Relaxed structures: amorphous Be0.9Y0.1O1.05 on 4H-SiC

The learned potential PET-MAD made the insulator by melting and quenching. DFT then relaxed each cell, the stacks only partly.

A periodic stack with two interfaces, and hydrogen caps where the channel is cut (Be59C120H24O80Si120Y6), relaxed in r2SCAN:
409
Lattice="9.2284 5.328 0 -9.2284 5.328 0 0 0 43.6519" pbc="T T T"
Si 1.55 2.672 0.045
Si 3.079 5.34 0.003
Si 6.145 5.265 0.003
Si 0.013 10.645 0.007
Si -1.528 2.664 0.054
Si 4.591 2.682 0.065
Si 1.53 7.988 0.059
C 0.015 1.771 0.624
C -4.587 4.402 0.559
C 1.538 4.447 0.624
C -1.546 4.462 0.579
C -6.149 7.061 0.608
C -3.083 7.116 0.589
C 3.086 7.117 0.624
C 6.178 7.059 0.641
C -1.522 9.742 0.589
C -7.682 4.437 0.653
C 4.6 4.438 0.677
C 0.008 7.097 0.663
Si 0.003 1.774 2.518
Si -7.687 4.439 2.526
Si -4.606 4.431 2.483
Si -1.542 4.45 2.487
Si 1.536 4.445 2.511
Si 4.613 4.441 2.533
Si -6.151 7.091 2.515
Si -3.074 7.106 2.492
Si -0.001 7.101 2.526
Si 3.079 7.108 2.514
Si 6.155 7.093 2.52
Si -1.536 9.76 2.497
C -1.538 0.888 3.142
C 1.538 0.888 3.142
C -6.152 3.552 3.142
C -3.076 3.552 3.142
C 0 3.552 3.142
C 3.076 3.552 3.142
C 6.152 3.552 3.142
C -4.614 6.216 3.142
C -1.538 6.216 3.142
C 1.538 6.216 3.142
C 4.614 6.216 3.142
C 0 8.88 3.142
Si -1.538 0.888 5.036
Si 1.538 0.888 5.036
Si -6.152 3.552 5.036
Si -3.076 3.552 5.036
Si 0 3.552 5.036
Si 3.076 3.552 5.036
Si 6.152 3.552 5.036
Si -4.614 6.216 5.036
Si -1.538 6.216 5.036
Si 1.538 6.216 5.036
Si 4.614 6.216 5.036
Si 0 8.88 5.036
C -3.076 1.776 5.666
C 0 1.776 5.666
C 3.076 1.776 5.666
C -7.69 4.44 5.666
C -4.614 4.44 5.666
C -1.538 4.44 5.666
C 1.538 4.44 5.666
C 4.614 4.44 5.666
C 7.69 4.44 5.666
C -3.076 7.104 5.666
C 0 7.104 5.666
C 3.076 7.104 5.666
Si -3.076 1.776 7.554
Si 0 1.776 7.554
Si 3.076 1.776 7.554
Si -7.69 4.44 7.554
Si -4.614 4.44 7.554
Si -1.538 4.44 7.554
Si 1.538 4.44 7.554
Si 4.614 4.44 7.554
Si 7.69 4.44 7.554
Si -3.076 7.104 7.554
Si 0 7.104 7.554
Si 3.076 7.104 7.554
C 0 0 8.178
C -4.614 2.664 8.178
C -1.538 2.664 8.178
C 1.538 2.664 8.178
C 4.614 2.664 8.178
C -6.152 5.328 8.178
C -3.076 5.328 8.178
C 0 5.328 8.178
C 3.076 5.328 8.178
C 6.152 5.328 8.178
C -1.538 7.992 8.178
C 1.538 7.992 8.178
Si 0 0 10.071
Si -4.614 2.664 10.071
Si -1.538 2.664 10.071
Si 1.538 2.664 10.071
Si 4.614 2.664 10.071
Si -6.152 5.328 10.071
Si -3.076 5.328 10.071
Si 0 5.328 10.071
Si 3.076 5.328 10.071
Si 6.152 5.328 10.071
Si -1.538 7.992 10.071
Si 1.538 7.992 10.071
C -3.076 1.776 10.702
C 0 1.776 10.702
C 3.076 1.776 10.702
C -7.69 4.44 10.702
C -4.614 4.44 10.702
C -1.538 4.44 10.702
C 1.538 4.44 10.702
C 4.614 4.44 10.702
C 7.69 4.44 10.702
C -3.076 7.104 10.702
C 0 7.104 10.702
C 3.076 7.104 10.702
H -3.076 1.776 11.772
H 0 1.776 11.772
H 3.076 1.776 11.772
H -7.69 4.44 11.772
H -4.614 4.44 11.772
H -1.538 4.44 11.772
H 1.538 4.44 11.772
H 4.614 4.44 11.772
H 7.69 4.44 11.772
H -3.076 7.104 11.772
H 0 7.104 11.772
H 3.076 7.104 11.772
H -3.076 1.776 15.632
H 0 1.776 15.632
H 3.076 1.776 15.632
H -7.69 4.44 15.632
H -4.614 4.44 15.632
H -1.538 4.44 15.632
H 1.538 4.44 15.632
H 4.614 4.44 15.632
H 7.69 4.44 15.632
H -3.076 7.104 15.632
H 0 7.104 15.632
H 3.076 7.104 15.632
C -3.076 1.776 16.702
C 0 1.776 16.702
C 3.076 1.776 16.702
C -7.69 4.44 16.702
C -4.614 4.44 16.702
C -1.538 4.44 16.702
C 1.538 4.44 16.702
C 4.614 4.44 16.702
C 7.69 4.44 16.702
C -3.076 7.104 16.702
C 0 7.104 16.702
C 3.076 7.104 16.702
Si 0 0 17.333
Si -4.614 2.664 17.333
Si -1.538 2.664 17.333
Si 1.538 2.664 17.333
Si 4.614 2.664 17.333
Si -6.152 5.328 17.333
Si -3.076 5.328 17.333
Si 0 5.328 17.333
Si 3.076 5.328 17.333
Si 6.152 5.328 17.333
Si -1.538 7.992 17.333
Si 1.538 7.992 17.333
C 0 0 19.227
C -4.614 2.664 19.227
C -1.538 2.664 19.227
C 1.538 2.664 19.227
C 4.614 2.664 19.227
C -6.152 5.328 19.227
C -3.076 5.328 19.227
C 0 5.328 19.227
C 3.076 5.328 19.227
C 6.152 5.328 19.227
C -1.538 7.992 19.227
C 1.538 7.992 19.227
Si -3.076 1.776 19.85
Si 0 1.776 19.85
Si 3.076 1.776 19.85
Si -7.69 4.44 19.85
Si -4.614 4.44 19.85
Si -1.538 4.44 19.85
Si 1.538 4.44 19.85
Si 4.614 4.44 19.85
Si 7.69 4.44 19.85
Si -3.076 7.104 19.85
Si 0 7.104 19.85
Si 3.076 7.104 19.85
C -3.076 1.776 21.738
C 0 1.776 21.738
C 3.076 1.776 21.738
C -7.69 4.44 21.738
C -4.614 4.44 21.738
C -1.538 4.44 21.738
C 1.538 4.44 21.738
C 4.614 4.44 21.738
C 7.69 4.44 21.738
C -3.076 7.104 21.738
C 0 7.104 21.738
C 3.076 7.104 21.738
Si -1.538 0.888 22.369
Si 1.538 0.888 22.369
Si -6.152 3.552 22.369
Si -3.076 3.552 22.369
Si 0 3.552 22.369
Si 3.076 3.552 22.369
Si 6.152 3.552 22.369
Si -4.614 6.216 22.369
Si -1.538 6.216 22.369
Si 1.538 6.216 22.369
Si 4.614 6.216 22.369
Si 0 8.88 22.369
C -1.538 0.888 24.262
C 1.538 0.888 24.262
C -6.152 3.552 24.262
C -3.076 3.552 24.262
C 0 3.552 24.262
C 3.076 3.552 24.262
C 6.152 3.552 24.262
C -4.614 6.216 24.262
C -1.538 6.216 24.262
C 1.538 6.216 24.262
C 4.614 6.216 24.262
C 0 8.88 24.262
Si -3.074 1.781 24.94
Si -0.006 1.775 24.875
Si -7.687 4.444 24.876
Si -4.607 4.434 24.902
Si -1.542 4.436 24.912
Si 1.539 4.435 24.886
Si 4.607 4.433 24.922
Si 7.673 4.452 24.885
Si -6.152 7.092 24.874
Si -3.08 7.11 24.902
Si 0.002 7.111 24.855
Si 3.079 7.104 24.868
C -0.014 1.772 26.748
C -6.161 7.06 26.739
C -0.001 7.138 26.707
C 3.073 7.111 26.719
C -4.592 4.43 26.798
C -1.539 4.447 26.839
C 1.525 4.42 26.787
C -7.694 4.455 26.768
C 7.636 4.483 26.776
C -3.083 7.129 26.811
C -3.076 1.796 26.89
C 4.569 4.418 26.855
Si 1.54 2.613 27.338
Si 9.203 5.327 27.325
Si 0.005 5.371 27.343
Si -1.525 8.044 27.333
Si 1.547 8.012 27.323
Si -6.133 5.288 27.415
Si -3.068 5.354 27.437
Si 3.025 5.357 27.396
Si -1.492 2.674 27.513
Si 6.076 5.343 27.514
Si -4.675 7.935 27.454
Si 4.576 7.989 27.462
O 0.131 5.651 28.941
O 1.554 2.345 28.976
O 9.159 5.344 28.996
O 2.89 5.608 29.041
O 1.645 8.018 28.979
O -1.343 8.218 28.964
O -1.128 2.613 29.125
O -5.942 5.082 29.065
O 5.77 5.432 29.132
O -3.094 5.531 29.086
O -4.941 7.609 29.07
O 4.309 7.885 29.114
Be 0.147 1.586 29.507
Be 1.477 6.429 29.491
Be -4.574 5.908 29.729
Be 4.282 6.313 29.689
Be -0.52 9.334 29.722
Be 2.899 2.432 29.828
Be 3.024 8.878 29.762
Y -1.378 6.482 30.382
Be 5.771 5.043 30.734
Be -0.89 3.039 30.866
O 1.04 6.581 31.014
O 0.08 1.664 31.058
O 0.321 4.051 31.247
O 4.499 5.906 31.172
O -0.565 9.007 31.214
O 2.704 2.434 31.338
O 5.913 3.517 31.318
O -4.582 5.898 31.251
O 2.648 8.841 31.33
Be 1.258 5.169 31.612
Be 1.134 2.7 31.709
O 7.021 5.701 31.736
Be 1.468 7.906 31.684
Be -0.704 0.692 31.927
O -2.07 3.012 31.894
Be -2.005 9.364 31.933
Be -5.636 6.693 32.122
Be -2.894 1.748 32.326
O -1.943 5.865 32.363
Be 3.911 5.339 32.454
Be -3.63 5.863 32.506
O 2.395 5.009 32.645
Be 5.322 3.234 32.722
Be -6.273 4.203 32.714
Be -0.148 9.217 32.822
Be -2.127 4.234 32.885
O 0.029 0.074 33.108
O -6.555 5.728 33.139
O 0.879 8.084 33.135
O 1.14 2.612 33.347
O -4.343 7.184 33.312
Be 2.267 3.719 33.442
O -3.696 4.51 33.385
O -1.667 8.743 33.412
O 4.821 4.508 33.522
Be 1.144 0.987 33.551
O 5.402 7.119 33.581
Be -4.398 3.176 34.052
O 3.199 8.67 34.07
Y -0.8 6.691 34.258
Be 1.935 7.77 34.253
O -1.428 4.321 34.42
Be 5.449 5.844 34.51
Be -6.391 5.928 34.694
Be -2.94 4.782 34.835
Be -1.908 9.376 34.808
O 2.811 3.504 34.87
Be 1.426 2.695 35.041
Be 4.314 3.997 35.025
Be -4.16 6.92 34.953
O 6.885 5.459 35.093
O 1.437 1.054 35.219
O 1.293 6.733 35.178
O -2.714 6.297 35.293
Be -0.884 3.431 35.562
O -3.883 3.704 35.636
O -5.243 5.877 35.631
O 4.367 5.488 35.764
O -4.068 8.266 35.88
O 0.563 3.559 35.984
O -1.344 8.454 35.951
Be -5.225 4.371 36.061
Be 7.585 6.247 36.17
O -1.779 2.427 36.364
Y 2.082 5.133 36.389
Be -2.668 7.49 36.479
Be 1.082 0.847 36.734
Be -3.161 2.929 36.722
Be -0.425 9.271 36.878
O -0.438 0.279 37.02
Be 4.838 4.97 37.171
O -5.966 3.77 37.268
Be 2.071 8.155 37.563
O 0.658 8.712 37.707
O -7.161 6.495 37.798
O 3.614 4.295 37.917
O -2.912 7.017 37.933
O 2.135 6.677 38.048
O 6.047 5.413 38.056
Y -5.082 7.386 38.076
O -3.711 2.956 38.157
Be -4.906 3.961 38.41
Be -0.747 0.58 38.589
Be 3.03 5.346 39.025
Be 5.464 6.62 39.027
Be 6.589 4.355 39.137
Be -2.578 3.245 39.238
Be 1.096 6.317 39.178
Be 0.283 8.822 39.238
Be -7.541 6.269 39.284
O -4.717 5.105 39.398
O -1.085 9.908 39.405
O -1.648 4.401 39.495
O 1.545 4.886 39.53
O 0.14 1.423 39.592
O 4.13 6.22 39.757
O -2.615 1.86 39.938
O 5.746 3.339 39.91
O 0.065 7.278 39.85
O -7.89 4.576 39.969
Y -2.355 6.439 40.085
O -6.261 6.945 40.133
Be -0.05 0.067 40.503
Y 0.081 3.631 40.577
Be -5.568 5.549 40.589
Be 5.435 3.85 41.305
Be 4.008 6.417 41.266
Be -2.845 2.03 41.423
Be 3.009 2.496 41.385
Be 0.089 7.177 41.476
Be 1.57 9.626 41.511
O -3.221 5.497 41.91
O 1.642 2.742 42.05
O -6.251 5.053 41.972
O 6.041 5.119 42.012
O -9.026 5.222 42.029
O 0.029 5.53 41.982
O 4.854 7.611 41.985
O -1.364 7.772 41.974
O -1.559 2.616 42.072
O 4.413 2.838 42.051
O 3.151 5.448 42.051
O 1.369 8.091 42.053
Si -3.094 5.357 43.514
Si -6.136 5.26 43.639
Si 0.006 5.352 43.632
Si 4.659 7.927 43.635
Si -1.514 7.952 43.601

A periodic stack with two interfaces, and hydrogen caps where the channel is cut (Be59C120H24O80Si120Y6), relaxed in r2SCAN:
409
Lattice="9.2284 5.328 0 -9.2284 5.328 0 0 0 43.4289" pbc="T T T"
Si -9.207 5.321 0.028
Si -0.093 5.329 -0.003
Si -4.67 7.955 0.006
Si 1.527 7.979 0.029
Si 1.573 2.609 0.052
Si -6.19 5.271 0.131
Si -1.583 7.984 0.06
C 1.529 4.452 0.491
C -3.026 1.765 0.585
C -1.607 4.428 0.593
C 4.607 4.432 0.554
C 7.683 4.443 0.587
C -3.115 7.087 0.613
C -0.02 7.092 0.633
C 3.094 7.11 0.583
C 0.027 1.749 0.68
C -4.639 4.398 0.676
C -6.152 7.067 0.714
C 1.503 9.733 0.694
Si -3.063 1.774 2.491
Si 0.004 1.767 2.538
Si -4.614 4.427 2.536
Si -1.559 4.436 2.5
Si 1.54 4.447 2.473
Si 4.612 4.44 2.482
Si 7.688 4.446 2.507
Si -3.087 7.095 2.512
Si -0.002 7.1 2.522
Si 3.083 7.105 2.494
Si -6.151 7.097 2.555
Si 1.53 9.762 2.551
C -1.538 0.888 3.142
C 1.538 0.888 3.142
C -6.152 3.552 3.142
C -3.076 3.552 3.142
C 0 3.552 3.142
C 3.076 3.552 3.142
C 6.152 3.552 3.142
C -4.614 6.216 3.142
C -1.538 6.216 3.142
C 1.538 6.216 3.142
C 4.614 6.216 3.142
C 0 8.88 3.142
Si -1.538 0.888 5.036
Si 1.538 0.888 5.036
Si -6.152 3.552 5.036
Si -3.076 3.552 5.036
Si 0 3.552 5.036
Si 3.076 3.552 5.036
Si 6.152 3.552 5.036
Si -4.614 6.216 5.036
Si -1.538 6.216 5.036
Si 1.538 6.216 5.036
Si 4.614 6.216 5.036
Si 0 8.88 5.036
C -3.076 1.776 5.666
C 0 1.776 5.666
C 3.076 1.776 5.666
C -7.69 4.44 5.666
C -4.614 4.44 5.666
C -1.538 4.44 5.666
C 1.538 4.44 5.666
C 4.614 4.44 5.666
C 7.69 4.44 5.666
C -3.076 7.104 5.666
C 0 7.104 5.666
C 3.076 7.104 5.666
Si -3.076 1.776 7.554
Si 0 1.776 7.554
Si 3.076 1.776 7.554
Si -7.69 4.44 7.554
Si -4.614 4.44 7.554
Si -1.538 4.44 7.554
Si 1.538 4.44 7.554
Si 4.614 4.44 7.554
Si 7.69 4.44 7.554
Si -3.076 7.104 7.554
Si 0 7.104 7.554
Si 3.076 7.104 7.554
C 0 0 8.178
C -4.614 2.664 8.178
C -1.538 2.664 8.178
C 1.538 2.664 8.178
C 4.614 2.664 8.178
C -6.152 5.328 8.178
C -3.076 5.328 8.178
C 0 5.328 8.178
C 3.076 5.328 8.178
C 6.152 5.328 8.178
C -1.538 7.992 8.178
C 1.538 7.992 8.178
Si 0 0 10.071
Si -4.614 2.664 10.071
Si -1.538 2.664 10.071
Si 1.538 2.664 10.071
Si 4.614 2.664 10.071
Si -6.152 5.328 10.071
Si -3.076 5.328 10.071
Si 0 5.328 10.071
Si 3.076 5.328 10.071
Si 6.152 5.328 10.071
Si -1.538 7.992 10.071
Si 1.538 7.992 10.071
C -3.076 1.776 10.702
C 0 1.776 10.702
C 3.076 1.776 10.702
C -7.69 4.44 10.702
C -4.614 4.44 10.702
C -1.538 4.44 10.702
C 1.538 4.44 10.702
C 4.614 4.44 10.702
C 7.69 4.44 10.702
C -3.076 7.104 10.702
C 0 7.104 10.702
C 3.076 7.104 10.702
H -3.076 1.776 11.772
H 0 1.776 11.772
H 3.076 1.776 11.772
H -7.69 4.44 11.772
H -4.614 4.44 11.772
H -1.538 4.44 11.772
H 1.538 4.44 11.772
H 4.614 4.44 11.772
H 7.69 4.44 11.772
H -3.076 7.104 11.772
H 0 7.104 11.772
H 3.076 7.104 11.772
H -3.076 1.776 15.632
H 0 1.776 15.632
H 3.076 1.776 15.632
H -7.69 4.44 15.632
H -4.614 4.44 15.632
H -1.538 4.44 15.632
H 1.538 4.44 15.632
H 4.614 4.44 15.632
H 7.69 4.44 15.632
H -3.076 7.104 15.632
H 0 7.104 15.632
H 3.076 7.104 15.632
C -3.076 1.776 16.702
C 0 1.776 16.702
C 3.076 1.776 16.702
C -7.69 4.44 16.702
C -4.614 4.44 16.702
C -1.538 4.44 16.702
C 1.538 4.44 16.702
C 4.614 4.44 16.702
C 7.69 4.44 16.702
C -3.076 7.104 16.702
C 0 7.104 16.702
C 3.076 7.104 16.702
Si 0 0 17.333
Si -4.614 2.664 17.333
Si -1.538 2.664 17.333
Si 1.538 2.664 17.333
Si 4.614 2.664 17.333
Si -6.152 5.328 17.333
Si -3.076 5.328 17.333
Si 0 5.328 17.333
Si 3.076 5.328 17.333
Si 6.152 5.328 17.333
Si -1.538 7.992 17.333
Si 1.538 7.992 17.333
C 0 0 19.227
C -4.614 2.664 19.227
C -1.538 2.664 19.227
C 1.538 2.664 19.227
C 4.614 2.664 19.227
C -6.152 5.328 19.227
C -3.076 5.328 19.227
C 0 5.328 19.227
C 3.076 5.328 19.227
C 6.152 5.328 19.227
C -1.538 7.992 19.227
C 1.538 7.992 19.227
Si -3.076 1.776 19.85
Si 0 1.776 19.85
Si 3.076 1.776 19.85
Si -7.69 4.44 19.85
Si -4.614 4.44 19.85
Si -1.538 4.44 19.85
Si 1.538 4.44 19.85
Si 4.614 4.44 19.85
Si 7.69 4.44 19.85
Si -3.076 7.104 19.85
Si 0 7.104 19.85
Si 3.076 7.104 19.85
C -3.076 1.776 21.738
C 0 1.776 21.738
C 3.076 1.776 21.738
C -7.69 4.44 21.738
C -4.614 4.44 21.738
C -1.538 4.44 21.738
C 1.538 4.44 21.738
C 4.614 4.44 21.738
C 7.69 4.44 21.738
C -3.076 7.104 21.738
C 0 7.104 21.738
C 3.076 7.104 21.738
Si -1.538 0.888 22.369
Si 1.538 0.888 22.369
Si -6.152 3.552 22.369
Si -3.076 3.552 22.369
Si 0 3.552 22.369
Si 3.076 3.552 22.369
Si 6.152 3.552 22.369
Si -4.614 6.216 22.369
Si -1.538 6.216 22.369
Si 1.538 6.216 22.369
Si 4.614 6.216 22.369
Si 0 8.88 22.369
C -1.538 0.888 24.262
C 1.538 0.888 24.262
C -6.152 3.552 24.262
C -3.076 3.552 24.262
C 0 3.552 24.262
C 3.076 3.552 24.262
C 6.152 3.552 24.262
C -4.614 6.216 24.262
C -1.538 6.216 24.262
C 1.538 6.216 24.262
C 4.614 6.216 24.262
C 0 8.88 24.262
Si -0.003 1.783 24.897
Si 3.078 1.777 24.915
Si 1.541 4.441 24.885
Si 4.63 4.44 24.926
Si 7.686 4.446 24.9
Si -4.613 4.454 24.896
Si -1.533 4.451 24.893
Si -3.068 7.097 24.92
Si 0.004 7.11 24.866
Si 3.078 7.093 24.874
Si 6.146 7.095 24.895
Si 1.532 9.768 24.871
C -7.703 4.452 26.741
C 0.024 7.137 26.716
C -0.017 1.8 26.801
C 3.075 1.788 26.831
C 4.663 4.437 26.849
C -4.619 4.48 26.793
C -1.514 4.476 26.778
C 1.551 4.452 26.752
C 7.692 4.465 26.787
C -3.04 7.095 26.834
C 3.085 7.082 26.751
C 6.13 7.107 26.787
Si -4.647 2.685 27.331
Si 1.558 8 27.325
Si -0.007 0.013 27.373
Si -1.578 2.705 27.358
Si 1.521 2.7 27.422
Si -6.195 5.335 27.404
Si 3.097 5.297 27.399
Si 0.041 5.388 27.375
Si -1.479 8.016 27.405
Si -3.049 5.318 27.472
Si 6.202 5.348 27.528
Si -4.575 7.97 27.469
O 0.028 0.072 29.038
O -1.873 2.812 28.965
O -4.762 2.871 28.974
O 0.171 5.612 28.977
O 1.74 7.968 28.979
O -1.268 8.082 28.987
O 1.494 2.791 29.055
O -6.463 5.129 29.056
O -3.017 5.087 29.143
O 3.078 5.143 29.052
O -4.524 7.899 29.084
O 6.386 5.407 29.208
Be -3.353 3.395 29.634
Be -6.155 3.558 29.598
Be 1.034 6.7 29.66
Be 2.308 3.897 29.75
Be -7.831 5.517 29.804
Be 7.919 5.544 30.049
Be -0.996 3.001 30.211
Be -1.962 5.504 30.308
Be -3.84 7.58 30.373
Be -1.519 8.22 30.437
O -0.91 1.61 30.934
Y 4.579 5.354 30.889
O -1.083 4.359 30.997
O -2.397 6.98 30.956
O -3.472 3.005 31.11
O 1.256 6.631 31.137
O -6.128 3.635 31.176
O 2.528 4.012 31.245
O -1.253 9.578 31.2
O -8 5.49 31.369
O 4.945 3.065 31.596
Be 2.271 7.614 31.768
Be 0.257 1.319 31.984
Be -4.768 3.066 31.979
Be -6.959 4.561 32.202
Be 0.095 9.738 32.167
Be 3.53 3.406 32.32
O 3.704 6.972 32.306
Y 0.67 4.921 32.373
Be -3.134 7.607 32.532
Y -2.082 2.513 32.729
Be 7.164 4.719 32.747
O 6.018 5.851 32.717
O 1.194 8.673 32.749
O 0.572 2.653 32.811
O 3.835 4.636 33.25
O 8.669 5.57 33.176
O -3.796 6.341 33.249
Be 4.44 6.041 33.437
O -2.297 8.629 33.43
O -4.201 3.665 33.451
Be -3.218 4.945 33.484
O -6.305 5.176 33.477
Be -5.307 6.361 33.538
O 3.16 2.381 33.613
O -1.748 4.544 33.751
Be 1.607 2.358 33.913
O 1.425 6.245 34.049
Be 1.587 7.775 33.979
Be -5.404 4.135 34.371
Be 3.798 3.681 34.494
Be -0.502 0.85 34.629
Be -2.592 8.546 34.933
O -1.505 2.143 35.048
O 4.193 6.294 35.101
O 2.476 8.504 35.072
O 0.939 1.704 35.165
Be -1.671 3.97 35.198
Be 2.421 5.651 35.154
O 5.228 3.742 35.423
O 2.625 4.104 35.488
O -5.08 5.234 35.592
Be 5.162 5.21 35.788
O 8.399 5.222 35.846
Y -7.2 5.279 35.85
Be -0.122 2.612 35.968
O -0.205 4.177 36.017
O -1.532 8.061 36.025
O -2.816 4.25 36.265
Be -1.778 1.125 36.404
Be -3.815 5.411 36.402
Be 4.611 7.058 36.402
Be -0.534 9.158 36.413
Be 0.327 5.545 36.499
Be 2.063 7.896 36.505
O 1.703 6.3 36.568
O 5.909 6.172 36.836
Be 3.255 3.813 36.861
Be -1.802 6.957 37.03
O 0.912 8.906 37.079
O -0.818 2.035 37.415
O -3.274 6.596 37.356
O 3.643 2.479 37.519
O 3.581 7.643 37.451
O -0.633 6.098 37.63
O 3.705 5.051 37.662
Be 2.717 6.228 37.842
Be -4.032 7.925 37.79
O -6.965 5.543 38.023
Y -1.677 4.055 38.073
Be 5.087 5.245 38.369
Be 0.998 9.815 38.445
Be -6.162 6.794 38.461
Be -0.25 1.246 38.614
O 5.841 3.814 38.635
O 8.765 5.067 38.793
Be 4.295 7.81 38.881
Be 0.242 6.099 39.034
Be -6.124 4.814 39.349
O 1.975 6.406 39.36
O -4.86 3.888 39.489
O 0.042 4.552 39.531
O 4.929 6.467 39.482
O 0.487 2.015 39.698
Be 1.081 3.444 39.658
O 1.747 9.298 39.784
O -5.719 6.449 39.907
O -0.232 7.388 39.87
O 2.536 3.768 39.973
O -2.356 3.928 40.095
Y -1.852 9.442 40.13
Be 1.352 7.773 40.176
Be 2.689 5.265 40.283
Be -3.776 3.905 40.713
Be -1.022 4.117 40.84
Be 2.991 2.553 40.869
Be 4.972 6.422 41.061
Be 0.311 1.719 41.234
Be -0.75 6.876 41.198
Be -7.622 4.439 41.321
Be -4.984 6.124 41.278
O 6.14 5.402 41.691
O 3.353 5.61 41.674
O -4.316 2.603 41.754
O -0.923 2.735 41.827
O -3.648 5.323 41.767
O -9.018 5.39 41.773
O -0.461 5.469 41.804
O -4.901 7.719 41.815
O -1.622 7.96 41.846
O 1.44 8.159 41.826
O 1.664 2.349 41.868
O -6.272 5.167 41.926
Si 3.111 5.371 43.306
Si -4.56 2.661 43.393
Si -1.443 2.658 43.409
Si -3.198 5.316 43.381
Si 6.159 5.329 43.356
